Relaxed structures from a DFT study of gaseous LiI; name: lithium iodide

They can include metastable forms and fragments. An ion may have rearranged or come apart. Learned potentials proposed many of the starting structures.

The neutral form of LiI (1 I and 1 Li atoms, singlet), relaxed in ωB97X-D3(BJ):
2
pbc="F F F"
Li -0.022 -0.416 -1.11
I 0.022 0.416 1.11

The cation of LiI (1 I and 1 Li atoms, charge +1, doublet), relaxed in ωB97X-D3(BJ):
2
pbc="F F F"
Li -0.047 -0.447 -1.242
I 0.047 0.447 1.242

The anion of LiI (1 I and 1 Li atoms, charge -1, doublet), relaxed in ωB97X-D3(BJ):
2
pbc="F F F"
Li -0.045 -0.425 -1.181
I 0.045 0.425 1.181
